Relaxed structures from a DFT study of interstitial H in amorphous InGaZnO4

They can include metastable forms and reference structures, such as a clean host or a free molecule. Learned potentials proposed many of the starting structures, and made any amorphous part.

A periodic cell (Ga24HIn24O96Zn24, charge +1), relaxed in HSE06:
169
Lattice="12.8387 0 0 0 12.8387 0 0 0 12.8387" pbc="T T T"
O 2.449 6.092 0.126
O 12.634 9.37 0.164
In 12.672 12.628 0.182
O 6.675 3.779 0.432
O 9.845 6.598 0.444
In 6.583 12.252 0.389
O 7.112 10.034 0.536
Zn 3.063 10.572 0.49
Zn 11.39 2.817 0.597
O 9.926 9.725 0.56
In 0.808 7.666 0.703
In 8.501 8.223 0.672
In 1.634 2.389 0.819
Ga 5.23 2.76 0.87
Zn 9.422 11.585 0.892
O 2.743 8.548 0.99
O 5.451 0.989 1.14
O 4.983 6.176 1.105
O 1.504 11.648 1.316
O 4.771 11.177 1.394
Zn 8.4 3.611 1.474
O 12.631 1.563 1.578
Ga 3.426 5.229 1.591
O 11.235 11.941 1.571
Zn 11.607 10.004 1.747
Zn 10.865 5.989 1.982
O 7.999 12.334 1.96
O 1.941 4.04 2.08
O 10.506 4.025 2.072
O 12.742 6.664 2.3
Zn 4.243 12.786 2.273
O 2.646 1.19 2.364
O 4.591 3.642 2.445
In 6.177 9.896 2.416
O 7.591 8.214 2.565
Zn 6.082 6.726 2.717
O 7.593 5.232 2.847
Ga 3.102 8.136 2.817
O 7.577 2.37 2.857
Ga 1.701 12.451 2.943
Zn 11.71 0.426 2.974
O 2.854 6.296 3.085
Ga 8.322 0.755 3.241
O 4.847 8.476 3.249
O 10.146 1.399 3.624
In 3.006 2.787 3.609
In 0.772 5.196 3.567
O 10.075 6.701 3.588
O 1.703 9.011 3.564
O 11.311 9.339 3.558
Ga 10.637 3.202 3.701
In 6.303 3.786 3.684
Zn 9.29 8.435 3.677
Zn 12.794 8.12 3.85
O 3.189 11.904 3.971
O 0.352 12.75 4.082
Ga 8.767 5.655 4.213
O 12.333 3.628 4.283
O 5.338 5.654 4.321
O 6.105 10.781 4.282
O 9.352 3.974 4.802
O 2.271 4.278 4.803
O 8.253 12.705 4.833
O 4.376 1.944 4.889
Ga 3.562 5.596 4.908
Zn 2.224 10.283 4.896
O 0.164 6.624 5.038
Zn 5.22 9.322 5.149
O 8.932 9.437 5.221
Zn 4.168 0.041 5.394
In 10.859 10.061 5.544
O 3.395 7.331 5.602
Ga 7.095 11.532 5.632
Zn 9.817 0.701 5.732
H 4.366 7.501 5.69
O 6.697 3.727 5.756
O 8.188 6.333 5.828
O 10.967 12.063 5.774
O 0.654 10.387 6.049
In 0.094 12.389 6.194
In 12.578 3.187 6.295
Ga 8.446 3.321 6.28
O 5.933 7.967 6.286
O 3.676 9.955 6.255
In 6.184 5.905 6.388
O 5.876 12.806 6.4
O 10.729 2.37 6.533
In 4.806 2.937 6.643
O 4.207 4.928 6.643
Zn 7.865 8.587 6.606
O 0.692 1.448 6.713
Ga 12.803 6.45 6.805
O 2.833 12.678 6.941
O 8.441 1.577 7.008
O 7.224 10.439 7.119
O 0.724 4.743 7.176
O 11.411 9.044 7.245
Zn 9.339 6.071 7.42
In 3.024 8.202 7.474
Ga 6.869 0.864 7.675
O 11.258 5.934 7.712
O 0.949 7.735 7.726
Ga 3.294 11.105 7.68
Ga 2.058 1.218 7.897
O 3.117 2.668 7.851
O 8.722 4.228 7.867
Ga 0.219 9.783 7.885
O 6.032 2.42 8.199
In 2.455 4.567 8.292
O 8.779 7.747 8.276
O 12.532 11.578 8.252
Zn 5.978 9.871 8.441
In 10.008 2.294 8.492
O 6.211 5.864 8.542
O 2.121 9.924 8.505
O 3.072 6.438 8.742
O 4.623 8.511 8.888
Zn 10.41 8.818 8.881
O 4.515 11.191 9.027
O 11.92 3.153 9.151
Ga 11.782 4.993 9.213
O 7.11 12.817 9.228
In 6.994 3.947 9.329
Ga 4.79 6.707 9.357
O 10.287 0.495 9.522
O 1.376 0.779 9.534
Ga 11.38 11.864 9.616
O 0.559 5.772 9.719
Ga 0.946 7.581 9.67
O 12.614 9.019 9.751
O 10.011 10.566 9.841
Zn 5.348 12.658 10.047
O 8.678 2.71 10.092
O 7.153 9.44 10.104
In 8.06 7.433 10.205
Zn 3.504 9.783 10.222
In 8.131 11.361 10.231
O 2.273 3.687 10.315
O 10.63 5.251 10.614
O 3.993 1.036 10.66
In 0.181 2.153 10.672
O 5.377 3.871 10.681
O 7.743 5.403 10.81
O 10.055 8.056 10.848
Ga 2.442 0.062 10.91
Ga 3.875 2.901 10.932
O 2.082 8.194 11.016
O 4.62 6.537 11.158
Zn 0.749 10.005 11.27
O 12.133 11.428 11.303
In 9.521 1.285 11.412
Zn 9.182 4.209 11.36
O 2.436 11.13 11.379
O 6.132 11.471 11.392
In 1.252 5.101 11.604
Zn 10.902 9.754 11.665
Ga 10.872 6.67 11.757
Ga 6.221 9.497 11.793
O 11.535 1.302 11.891
O 4.427 9.228 11.922
O 1.428 0.962 12.136
O 12.633 6.561 12.149
O 7.066 7.671 12.096
O 8.611 12.409 12.062
In 6.073 5.46 12.187
Ga 3.519 7.597 12.23
O 0.246 3.494 12.362
O 9.478 2.928 12.775
O 3.614 3.088 12.796

A periodic cell (Ga24HIn24O96Zn24, charge +1), relaxed in r2SCAN:
169
Lattice="12.8387 0 0 0 12.8387 0 0 0 12.8387" pbc="T T T"
O 2.426 6.095 0.15
O 12.609 9.368 0.156
In 12.664 12.617 0.18
In 6.568 12.234 0.348
O 6.69 3.775 0.434
O 9.795 6.561 0.467
O 7.086 10.006 0.492
Zn 3.041 10.58 0.47
Zn 11.38 2.81 0.612
In 8.473 8.216 0.645
O 9.917 9.721 0.593
In 0.794 7.658 0.692
In 1.63 2.383 0.831
Ga 5.233 2.769 0.88
Zn 9.413 11.583 0.905
O 2.728 8.575 0.988
O 5.464 0.993 1.141
O 4.976 6.195 1.109
O 1.493 11.643 1.319
O 4.749 11.194 1.37
Zn 8.396 3.636 1.499
O 12.611 1.562 1.594
Ga 3.419 5.235 1.602
O 11.222 11.944 1.598
Zn 11.62 10.013 1.731
Zn 10.85 6.016 2.01
O 7.969 12.305 1.971
O 1.921 4.042 2.096
O 10.481 4.055 2.084
O 12.713 6.691 2.317
Zn 4.249 12.81 2.275
O 2.65 1.207 2.378
O 4.588 3.685 2.44
In 6.125 9.869 2.371
O 7.635 8.246 2.593
Zn 6.065 6.718 2.716
O 7.57 5.254 2.84
Ga 3.06 8.143 2.825
O 7.568 2.388 2.884
Ga 1.715 12.454 2.943
Zn 11.709 0.44 3.004
O 2.821 6.313 3.072
Ga 8.305 0.761 3.222
O 4.839 8.408 3.175
O 1.652 9.06 3.525
O 11.248 9.354 3.548
O 10.127 1.41 3.639
In 3.001 2.829 3.635
In 0.785 5.213 3.589
O 10.062 6.772 3.627
Zn 9.329 8.542 3.609
Ga 10.627 3.222 3.712
In 6.276 3.8 3.731
Zn 12.774 8.125 3.821
O 3.22 11.909 3.958
O 0.367 12.752 4.093
Ga 8.743 5.7 4.199
O 12.329 3.634 4.296
O 6.163 10.507 4.323
O 5.368 5.715 4.382
O 4.428 1.966 4.846
O 9.341 4.032 4.799
O 2.323 4.355 4.838
O 8.223 12.658 4.804
Zn 2.22 10.272 4.896
Ga 3.566 5.746 4.97
O 0.107 6.648 5.025
Zn 5.072 8.989 5.153
O 8.922 9.614 5.278
Ga 7.61 11.014 5.278
Zn 4.163 0.035 5.389
O 3.482 7.474 5.528
In 11.073 10.094 5.548
Zn 9.784 0.697 5.734
O 6.706 3.78 5.794
O 8.183 6.385 5.844
O 10.99 12.108 5.764
O 0.539 10.324 5.968
O 3.686 10.028 6.208
In 0.162 12.411 6.217
In 12.503 3.247 6.342
Ga 8.458 3.317 6.274
O 10.636 2.425 6.513
In 6.111 6.037 6.45
Zn 8.137 8.328 6.542
In 4.833 2.926 6.646
O 6.194 8.197 6.568
O 5.537 0.09 6.713
O 4.214 4.966 6.729
O 0.595 1.508 6.789
Ga 12.796 6.451 6.793
O 2.577 12.608 6.864
O 8.396 1.555 6.973
H 6.308 11.619 7.009
O 7.026 10.891 7.083
O 0.759 4.77 7.155
O 11.381 8.973 7.237
Zn 9.368 5.986 7.444
In 3.023 8.184 7.365
Ga 6.827 0.911 7.707
O 11.267 5.857 7.684
O 0.936 7.737 7.694
Ga 3.298 11.134 7.653
O 3.128 2.629 7.834
Ga 2.022 1.217 7.892
O 8.714 4.211 7.886
Ga 0.223 9.725 7.882
O 6.047 2.502 8.247
Zn 6.023 9.567 8.226
O 12.514 11.523 8.228
In 2.479 4.546 8.279
O 8.894 7.706 8.272
In 9.978 2.277 8.503
O 2.111 9.909 8.453
O 6.236 5.979 8.627
O 2.97 6.457 8.808
O 4.542 8.49 8.886
Zn 10.506 8.763 8.962
O 4.524 11.162 8.986
O 11.912 3.138 9.129
Ga 11.766 4.977 9.237
O 7.139 0.072 9.288
In 6.995 3.974 9.365
Ga 4.713 6.707 9.398
O 10.269 0.461 9.506
O 1.363 0.741 9.532
Ga 1.027 7.536 9.628
Ga 11.375 11.839 9.602
O 0.532 5.752 9.738
O 12.606 8.95 9.726
O 10.004 10.536 9.835
O 7.123 9.39 9.98
Zn 5.337 12.631 9.978
O 8.681 2.706 10.123
In 8.022 7.386 10.155
Zn 3.52 9.81 10.176
In 8.104 11.341 10.181
O 2.246 3.643 10.313
O 10.58 5.25 10.603
O 4.005 1.016 10.661
In 0.189 2.145 10.666
O 5.339 3.908 10.689
Ga 2.447 0.045 10.907
Ga 3.869 2.882 10.937
O 7.755 5.376 10.85
O 10.016 8.054 10.893
O 2.026 8.19 11.063
O 4.563 6.528 11.191
Zn 0.74 9.96 11.247
O 6.127 11.43 11.336
O 12.13 11.396 11.29
In 9.505 1.25 11.419
Zn 9.182 4.181 11.418
O 2.421 11.108 11.365
In 1.242 5.087 11.617
Ga 6.202 9.478 11.721
Zn 10.875 9.758 11.689
Ga 10.835 6.649 11.78
O 11.529 1.278 11.884
O 4.406 9.239 11.894
O 1.435 0.949 12.141
O 7.028 7.666 12.053
O 8.598 12.36 12.067
In 6.055 5.467 12.202
O 12.58 6.495 12.21
Ga 3.496 7.619 12.253
O 0.221 3.477 12.376
O 9.473 2.89 12.817
O 3.609 3.086 12.804

A periodic cell (Ga24HIn24O96Zn24, charge +1), relaxed in HSE06:
169
Lattice="12.8387 0 0 0 12.8387 0 0 0 12.8387" pbc="T T T"
O 2.435 6.093 0.126
O 12.613 9.353 0.167
In 12.667 12.625 0.185
O 6.685 3.772 0.437
In 6.566 12.233 0.363
O 9.821 6.606 0.474
O 7.074 10.019 0.507
Zn 3.029 10.582 0.479
Zn 11.384 2.817 0.608
O 9.909 9.743 0.591
In 0.793 7.646 0.696
In 8.481 8.236 0.655
In 1.633 2.385 0.829
Ga 5.235 2.761 0.884
Zn 9.418 11.61 0.891
O 2.719 8.561 0.976
O 5.464 0.986 1.141
O 4.986 6.16 1.1
O 1.487 11.663 1.329
O 4.743 11.19 1.379
Zn 8.396 3.612 1.487
O 12.618 1.571 1.588
Ga 3.416 5.238 1.589
O 11.23 11.951 1.591
Zn 11.611 10.02 1.734
Zn 10.838 6.014 2.024
O 7.981 12.338 1.954
O 1.934 4.042 2.084
O 10.472 4.049 2.093
O 12.721 6.677 2.316
Zn 4.24 12.809 2.276
O 2.643 1.22 2.383
O 4.602 3.669 2.449
In 6.112 9.857 2.368
O 7.641 8.252 2.582
Zn 6.064 6.711 2.708
Ga 3.06 8.136 2.814
O 7.571 2.39 2.892
O 7.576 5.259 2.862
Zn 11.711 0.451 2.994
Ga 1.707 12.476 2.952
O 2.825 6.31 3.057
Ga 8.307 0.764 3.228
O 4.835 8.404 3.164
O 1.661 9.047 3.529
O 10.128 1.414 3.644
In 3.015 2.836 3.627
In 0.788 5.205 3.58
O 10.053 6.761 3.643
Zn 9.325 8.532 3.626
O 11.257 9.346 3.562
Ga 10.617 3.225 3.722
In 6.287 3.813 3.717
Zn 12.785 8.108 3.83
O 3.203 11.923 3.962
O 0.356 12.759 4.098
Ga 8.745 5.689 4.221
O 12.322 3.639 4.292
O 6.182 10.482 4.309
O 5.364 5.713 4.378
O 9.34 4.021 4.823
O 2.319 4.357 4.811
O 8.231 12.643 4.795
O 4.383 1.963 4.874
Zn 2.213 10.276 4.894
Ga 3.564 5.742 4.961
O 0.112 6.621 5.029
Zn 5.07 8.984 5.156
O 8.924 9.606 5.288
Ga 7.611 11.005 5.276
Zn 4.139 0.046 5.419
O 3.479 7.46 5.535
In 11.068 10.098 5.545
Zn 9.788 0.696 5.733
O 6.688 3.771 5.771
O 10.987 12.098 5.781
O 8.175 6.371 5.859
O 0.536 10.345 5.973
O 3.675 10.014 6.208
In 0.145 12.415 6.222
In 12.525 3.221 6.315
Ga 8.421 3.321 6.281
In 6.093 6.035 6.439
O 10.674 2.402 6.532
In 4.825 2.931 6.644
O 6.191 8.18 6.565
Zn 8.128 8.315 6.553
O 5.561 0.082 6.701
O 4.202 4.952 6.702
O 0.624 1.496 6.773
Ga 12.807 6.42 6.795
O 2.597 12.602 6.899
O 8.403 1.562 6.964
H 6.313 11.613 6.999
O 7.017 10.877 7.069
O 0.749 4.735 7.168
O 11.379 9.007 7.24
In 3.015 8.166 7.364
Zn 9.368 5.983 7.462
Ga 6.833 0.911 7.7
O 11.272 5.861 7.692
O 0.932 7.722 7.689
Ga 3.294 11.109 7.657
O 3.132 2.628 7.842
Ga 2.029 1.215 7.902
O 8.708 4.205 7.883
Ga 0.218 9.742 7.881
O 6.063 2.511 8.218
Zn 6.014 9.568 8.238
O 12.517 11.537 8.241
In 2.479 4.536 8.274
O 8.885 7.702 8.296
O 2.104 9.889 8.443
In 9.985 2.286 8.495
O 6.196 5.927 8.59
O 2.978 6.435 8.788
O 4.535 8.472 8.869
Zn 10.497 8.79 8.956
O 4.516 11.143 8.991
O 11.894 3.147 9.174
Ga 11.768 4.984 9.243
O 7.13 0.056 9.273
In 6.986 3.977 9.355
Ga 4.711 6.693 9.383
O 10.294 0.49 9.514
O 1.36 0.769 9.545
Ga 1.014 7.545 9.617
Ga 11.37 11.849 9.608
O 0.527 5.765 9.744
O 12.609 8.962 9.721
O 9.989 10.562 9.836
O 7.128 9.403 9.993
Zn 5.33 12.614 9.981
O 8.684 2.712 10.108
In 8.055 7.416 10.193
Zn 3.511 9.793 10.178
In 8.095 11.355 10.197
O 2.274 3.67 10.312
O 10.579 5.284 10.602
O 3.996 1.013 10.656
In 0.167 2.137 10.679
O 5.356 3.884 10.699
O 7.737 5.399 10.833
Ga 2.436 0.053 10.913
Ga 3.872 2.879 10.94
O 10.037 8.07 10.898
O 2.041 8.192 11.032
O 4.588 6.536 11.18
Zn 0.735 9.964 11.249
O 12.123 11.402 11.299
In 9.51 1.271 11.409
Zn 9.179 4.197 11.38
O 2.415 11.116 11.366
O 6.139 11.439 11.354
In 1.249 5.085 11.604
Ga 6.205 9.485 11.732
Zn 10.877 9.773 11.695
Ga 10.854 6.667 11.787
O 11.525 1.277 11.897
O 4.413 9.229 11.889
O 1.427 0.952 12.147
O 7.057 7.692 12.064
O 8.599 12.392 12.055
In 6.048 5.444 12.188
O 12.597 6.494 12.208
Ga 3.49 7.617 12.227
O 0.239 3.477 12.363
O 9.484 2.914 12.79
O 3.616 3.072 12.806

A periodic cell (Ga24HIn24O96Zn24, charge +1), relaxed in r2SCAN:
169
Lattice="12.8387 0 0 0 12.8387 0 0 0 12.8387" pbc="T T T"
O 2.433 6.107 0.144
O 12.627 9.392 0.146
In 12.673 12.609 0.165
In 6.602 12.247 0.329
O 6.68 3.786 0.423
O 9.814 6.535 0.456
O 7.118 10.007 0.493
Zn 3.083 10.572 0.456
Zn 11.362 2.779 0.603
In 8.495 8.194 0.635
O 9.927 9.702 0.568
In 0.801 7.683 0.697
In 1.619 2.39 0.835
Ga 5.228 2.781 0.868
Zn 9.409 11.562 0.878
O 2.745 8.581 0.983
O 5.449 0.996 1.077
O 4.982 6.205 1.116
O 1.555 11.663 1.29
O 4.801 11.194 1.419
Zn 8.387 3.613 1.491
O 12.614 1.538 1.583
Ga 3.419 5.253 1.601
O 11.223 11.928 1.562
Zn 11.609 9.993 1.727
Zn 10.891 5.955 1.97
O 7.973 12.292 1.97
O 10.496 4.001 2.067
O 1.922 4.057 2.097
Zn 4.233 0.001 2.218
O 12.734 6.681 2.3
O 2.648 1.218 2.387
O 4.586 3.675 2.445
In 6.172 9.868 2.365
O 7.603 8.194 2.563
Zn 6.113 6.706 2.69
O 7.599 5.212 2.821
Ga 3.065 8.174 2.821
O 7.532 2.361 2.86
Ga 1.73 12.438 2.937
Zn 11.702 0.401 2.981
O 2.837 6.342 3.063
Ga 8.292 0.749 3.233
O 4.83 8.515 3.219
O 1.658 9.102 3.501
O 11.277 9.325 3.522
O 10.124 1.373 3.617
In 2.989 2.846 3.637
In 0.781 5.224 3.599
O 10.107 6.647 3.592
Zn 9.367 8.385 3.619
Ga 10.639 3.181 3.701
In 6.279 3.808 3.716
Zn 12.801 8.149 3.826
O 3.25 11.92 3.952
O 0.363 12.719 4.064
Ga 8.76 5.636 4.205
O 12.335 3.62 4.29
O 5.378 5.755 4.351
O 6.582 10.333 4.451
H 7.478 9.867 4.564
O 9.331 3.948 4.793
O 2.338 4.384 4.837
O 8.182 12.709 4.844
O 4.374 1.998 4.918
Zn 2.255 10.272 4.899
Ga 3.577 5.79 4.954
O 0.1 6.662 5.018
Zn 5.025 8.84 5.179
O 8.924 9.414 5.16
Zn 4.087 0.114 5.407
O 3.384 7.522 5.488
In 10.895 10.063 5.515
Zn 9.775 0.697 5.726
O 10.953 12.077 5.725
O 6.667 3.775 5.782
O 8.19 6.332 5.812
Ga 7.089 11.598 5.813
O 0.622 10.355 5.99
O 3.76 10.061 6.185
In 0.098 12.385 6.184
In 12.525 3.204 6.329
Ga 8.41 3.323 6.278
In 6.175 6.066 6.437
O 5.794 12.789 6.441
O 10.681 2.345 6.519
O 6.149 8.166 6.575
O 0.668 1.463 6.694
In 4.758 3.077 6.652
O 4.214 5.092 6.715
Zn 8.054 8.684 6.732
Ga 12.757 6.483 6.785
O 2.781 12.691 6.934
O 8.378 1.573 7.003
O 0.699 4.781 7.14
O 11.4 8.996 7.206
O 7.449 10.598 7.321
Zn 9.334 6.049 7.387
In 3.04 8.182 7.373
Ga 3.33 11.12 7.65
Ga 6.795 0.917 7.708
O 11.234 5.931 7.714
O 0.944 7.738 7.689
O 3.06 2.727 7.833
Ga 0.233 9.743 7.842
Ga 2.031 1.247 7.89
O 8.71 4.223 7.873
O 5.96 2.47 8.21
O 12.524 11.542 8.214
In 2.366 4.604 8.348
O 8.874 7.732 8.282
Zn 5.992 9.713 8.296
O 2.137 9.916 8.44
In 9.976 2.279 8.492
O 6.242 5.951 8.625
O 2.98 6.485 8.821
O 4.562 8.509 8.894
Zn 10.515 8.755 8.929
O 4.57 11.17 8.976
O 11.923 3.142 9.098
Ga 11.757 4.985 9.213
O 7.097 0.095 9.288
In 6.986 3.956 9.348
Ga 4.738 6.716 9.384
O 10.249 0.448 9.487
O 1.344 0.766 9.514
Ga 1.024 7.548 9.625
Ga 11.38 11.841 9.588
O 0.55 5.744 9.717
O 12.617 8.965 9.707
O 10.027 10.524 9.827
O 7.133 9.384 10.046
Zn 5.321 12.64 10.033
O 8.665 2.696 10.105
In 8.108 11.323 10.067
In 8.028 7.383 10.159
Zn 3.525 9.803 10.181
O 2.219 3.649 10.344
O 3.976 1.036 10.634
O 10.621 5.204 10.63
In 0.175 2.164 10.668
O 5.337 3.9 10.675
O 7.763 5.365 10.836
Ga 2.424 0.058 10.888
Ga 3.857 2.896 10.939
O 10.03 8.037 10.878
O 2.044 8.21 11.048
O 4.575 6.536 11.181
Zn 0.748 9.97 11.236
O 2.438 11.122 11.341
O 6.109 11.434 11.345
O 12.146 11.407 11.271
In 9.489 1.23 11.401
Zn 9.177 4.167 11.41
In 1.22 5.096 11.638
Ga 6.217 9.485 11.74
Zn 10.878 9.756 11.662
Ga 10.845 6.639 11.767
O 11.517 1.279 11.869
O 4.414 9.252 11.917
O 8.595 12.328 12.026
O 1.426 0.965 12.128
O 7.032 7.639 12.074
In 6.07 5.484 12.196
O 12.602 6.546 12.175
Ga 3.502 7.621 12.243
O 0.201 3.485 12.391
O 9.447 2.864 12.804
O 3.598 3.099 12.804

A periodic cell (Ga24HIn24O96Zn24, charge +1), relaxed in HSE06:
169
Lattice="12.8387 0 0 0 12.8387 0 0 0 12.8387" pbc="T T T"
O 2.441 6.106 0.119
O 12.628 9.375 0.155
In 12.676 12.618 0.173
O 6.674 3.786 0.42
In 6.598 12.248 0.354
O 9.838 6.581 0.462
O 7.104 10.018 0.509
Zn 3.068 10.576 0.464
Zn 11.369 2.788 0.603
In 8.498 8.213 0.64
O 9.915 9.723 0.57
In 0.8 7.672 0.699
In 1.623 2.391 0.834
Ga 5.232 2.774 0.87
Zn 9.415 11.588 0.878
O 2.734 8.57 0.97
O 5.452 0.992 1.087
O 4.992 6.175 1.101
O 1.549 11.682 1.303
O 4.795 11.191 1.429
Zn 8.383 3.598 1.48
O 12.624 1.545 1.579
Ga 3.418 5.258 1.588
O 11.233 11.931 1.559
Zn 11.6 9.997 1.732
Zn 10.882 5.954 1.979
O 7.984 12.323 1.962
O 10.5 3.996 2.075
O 1.937 4.058 2.084
Zn 4.228 0.001 2.227
O 12.744 6.67 2.299
O 2.643 1.233 2.392
O 4.601 3.66 2.449
In 6.152 9.852 2.361
O 7.598 8.19 2.546
Zn 6.121 6.687 2.676
O 7.611 5.203 2.836
Ga 3.06 8.169 2.809
O 7.538 2.363 2.864
Ga 1.722 12.463 2.946
Zn 11.706 0.407 2.974
O 2.842 6.341 3.046
Ga 8.298 0.755 3.24
O 4.818 8.514 3.212
O 1.664 9.091 3.507
O 11.28 9.317 3.538
O 10.129 1.375 3.622
In 3.006 2.856 3.627
In 0.787 5.218 3.59
O 10.099 6.633 3.603
Zn 9.357 8.367 3.624
Ga 10.64 3.181 3.706
In 6.287 3.811 3.705
Zn 12.808 8.135 3.839
O 3.238 11.94 3.955
O 0.356 12.726 4.072
Ga 8.768 5.613 4.221
O 12.338 3.62 4.286
O 5.377 5.748 4.333
O 6.591 10.333 4.423
H 7.474 9.861 4.549
O 9.341 3.929 4.813
O 2.335 4.388 4.808
O 8.184 12.707 4.842
O 4.34 2.002 4.937
Ga 3.581 5.785 4.943
Zn 2.257 10.278 4.897
O 0.102 6.635 5.021
Zn 5.007 8.818 5.179
O 8.912 9.397 5.157
Zn 4.077 0.121 5.429
O 3.372 7.507 5.493
In 10.858 10.062 5.51
Zn 9.781 0.697 5.727
O 10.946 12.062 5.731
O 6.657 3.758 5.761
O 8.188 6.292 5.825
Ga 7.081 11.591 5.792
O 0.65 10.386 6.013
O 3.757 10.05 6.19
In 0.077 12.384 6.188
In 12.552 3.172 6.301
Ga 8.386 3.328 6.285
In 6.168 6.044 6.419
O 5.814 12.799 6.424
O 10.726 2.317 6.544
O 6.144 8.124 6.543
O 0.693 1.442 6.688
In 4.752 3.074 6.655
O 4.218 5.074 6.676
Zn 8.024 8.676 6.731
Ga 12.772 6.448 6.786
O 8.392 1.581 7
O 2.822 12.693 6.98
O 0.689 4.742 7.155
O 11.396 9.043 7.204
O 7.416 10.575 7.284
Zn 9.334 6.048 7.406
In 3.032 8.165 7.372
Ga 6.809 0.915 7.698
O 11.243 5.934 7.72
O 0.937 7.722 7.684
Ga 3.324 11.096 7.656
O 3.059 2.73 7.839
Ga 0.229 9.763 7.84
Ga 2.04 1.244 7.902
O 8.711 4.214 7.874
O 5.978 2.473 8.187
O 12.521 11.558 8.229
O 8.864 7.734 8.3
Zn 5.984 9.734 8.32
In 2.357 4.591 8.359
O 2.134 9.894 8.437
In 9.983 2.29 8.489
O 6.208 5.895 8.587
O 2.993 6.46 8.792
O 4.565 8.49 8.869
Zn 10.5 8.79 8.92
O 4.555 11.151 8.99
O 11.903 3.153 9.151
Ga 11.758 4.993 9.221
O 7.086 0.064 9.264
In 6.978 3.958 9.34
Ga 4.743 6.702 9.361
O 10.273 0.481 9.505
O 1.343 0.793 9.528
Ga 1.007 7.559 9.612
Ga 11.373 11.854 9.598
O 0.55 5.754 9.722
O 12.615 8.978 9.699
O 10.008 10.555 9.835
Zn 5.316 12.626 10.036
O 8.663 2.703 10.095
O 7.139 9.407 10.063
In 8.1 11.345 10.12
In 8.057 7.417 10.192
Zn 3.51 9.783 10.18
O 2.241 3.672 10.349
O 3.969 1.032 10.633
O 10.616 5.245 10.627
In 0.157 2.156 10.683
O 5.351 3.88 10.682
O 7.746 5.392 10.819
Ga 2.415 0.065 10.895
Ga 3.86 2.892 10.944
O 10.045 8.057 10.884
O 2.055 8.21 11.015
O 4.597 6.547 11.163
Zn 0.74 9.975 11.238
O 2.428 11.129 11.344
O 12.139 11.414 11.283
In 9.498 1.258 11.4
Zn 9.174 4.188 11.374
O 6.123 11.449 11.369
In 1.223 5.096 11.629
Zn 10.876 9.774 11.671
Ga 10.86 6.662 11.773
Ga 6.215 9.492 11.751
O 11.515 1.28 11.887
O 4.417 9.245 11.911
O 8.595 12.37 12.03
O 1.419 0.968 12.135
O 7.053 7.662 12.079
In 6.062 5.466 12.176
O 12.615 6.543 12.174
Ga 3.497 7.619 12.215
O 0.219 3.486 12.382
O 9.458 2.895 12.781
O 3.606 3.082 12.806
